Relaxed structures: R-3c Al2O3(01-12) on Fm-3m TbN(100)

1 cell of Al2O3(01-12) on 2 of TbN(100), with [01-1-1] along [001]; the film is strained by +3.5% and −3.9% in the plane and +0.4% along its normal. The learned potential PET-MAD placed the film on the substrate, for up to three pairs of terminations. DFT then relaxed up to 6 Å on each side of the interface, with the rest of the substrate held and the rest of the film rigid, and the same atoms of each slab alone.

The interface (20 Al, 18 N, 30 O and 18 Tb atoms), relaxed in r2SCAN+rVV10:
86
Lattice="3.4758 3.4758 0 -3.4758 3.4758 0 0 0 50.4" pbc="T T F"
N 1.733 1.734 6.599
Tb 0 3.474 6.566
N 1.733 5.21 6.599
Tb 0 6.95 6.566
Tb -1.734 1.739 8.938
N -0.005 3.474 8.922
N 3.47 3.474 8.922
Tb -1.734 5.214 8.938
Tb 0 0 11.382
N -1.738 1.738 11.382
N 1.738 1.738 11.382
Tb 0 3.476 11.382
N 0 0 13.839
Tb -1.738 1.738 13.839
Tb 1.738 1.738 13.839
N 0 3.476 13.839
Tb 0 0 16.297
N -1.738 1.738 16.297
N 1.738 1.738 16.297
Tb 0 3.476 16.297
N 0 0 18.755
Tb -1.738 1.738 18.755
Tb 1.738 1.738 18.755
N 0 3.476 18.755
Tb 0 0 21.213
N -1.738 1.738 21.213
N 1.738 1.738 21.213
Tb 0 3.476 21.213
Tb -1.724 1.753 23.665
Tb 1.752 1.753 23.665
N 0.02 3.445 23.666
N 3.444 3.496 23.666
Tb -3.435 3.515 26.078
Tb 0.038 3.518 26.079
N -1.664 5.075 26.053
N 1.598 5.289 26.053
O -0.011 2.303 27.971
O 2.302 3.466 27.971
Al 1.713 1.736 28.095
Al 1.735 5.19 28.096
O -2.14 3.496 28.722
O 0.019 4.813 28.722
Al -0.186 3.184 29.627
Al 3.182 3.291 29.626
O -1.002 1.496 30.025
O 1.494 2.474 30.025
O -0.804 3.717 31.304
O 0.241 6.151 31.304
Al -1.538 1.961 31.691
Al -1.516 5.415 31.691
O 0.304 1.67 32.412
O 1.669 3.782 32.413
Al -3.452 3.493 33.11
Al 0.015 3.499 33.11
O -1.742 2.782 33.46
O -0.697 5.211 33.457
O 0.48 2.91 34.812
O 2.913 3.96 34.813
Al -1.275 2.194 35.161
Al 2.192 2.204 35.161
O -1.566 4.023 35.88
O 0.545 5.387 35.875
Al 0.254 0.263 36.596
Al 0.264 3.732 36.596
O -0.458 1.974 36.943
O 1.974 3.021 36.946
O -2.756 3.149 38.298
O -0.324 4.2 38.299
Al -1.044 2.443 38.647
Al -1.035 5.909 38.647
O 0.785 2.151 39.36
O 2.15 4.262 39.365
Al -2.973 3.972 40.077
Al 0.494 3.981 40.078
O -1.267 3.265 40.458
O -0.211 5.686 40.459
O -0.058 0.99 41.738
O 0.988 3.419 41.738
Al -0.799 2.696 42.187
Al -0.782 6.155 42.186
O -1.078 4.512 42.973
O 1.034 5.877 42.976
Al 0.638 0.854 43.472
Al 0.851 4.116 43.472
O 0.135 2.515 43.875
O 2.512 3.613 43.874

The strained slab of R-3c Al2O3(01-12) alone (20 Al and 30 O atoms), relaxed in r2SCAN+rVV10:
50
Lattice="3.4758 3.4758 0 -3.4758 3.4758 0 0 0 30.24" pbc="T T F"
O -0.047 2.332 7.13
O 2.329 3.431 7.13
Al 1.614 1.827 7.529
Al 1.824 5.092 7.529
O -2.046 3.542 8.033
O 0.064 4.908 8.033
Al -0.231 3.261 8.813
Al -0.217 6.723 8.813
O -0.957 1.476 9.265
O 1.474 2.522 9.265
O -0.801 3.732 10.538
O 0.254 6.154 10.538
Al -1.516 1.972 10.928
Al -1.505 5.439 10.928
O 0.315 1.684 11.647
O 1.682 3.794 11.648
Al -3.439 3.506 12.345
Al 0.027 3.513 12.345
O -1.729 2.795 12.696
O -0.685 5.224 12.693
O 0.492 2.923 14.047
O 2.925 3.974 14.048
Al -1.262 2.207 14.396
Al 2.204 2.217 14.396
O -1.553 4.036 15.115
O 0.558 5.4 15.11
Al 0.267 0.277 15.831
Al 0.276 3.745 15.831
O -0.446 1.988 16.178
O 1.986 3.034 16.181
O -2.744 3.163 17.533
O -0.311 4.213 17.534
Al -1.032 2.456 17.882
Al -1.023 5.923 17.882
O 0.797 2.164 18.596
O 2.162 4.275 18.6
Al -2.961 3.985 19.313
Al 0.506 3.994 19.313
O -1.255 3.278 19.693
O -0.199 5.7 19.694
O -0.046 1.004 20.973
O 1 3.433 20.973
Al -0.787 2.709 21.422
Al -0.77 6.169 21.421
O -1.066 4.525 22.209
O 1.046 5.89 22.211
Al 0.65 0.867 22.707
Al 0.863 4.129 22.707
O 0.147 2.529 23.11
O 2.524 3.626 23.11
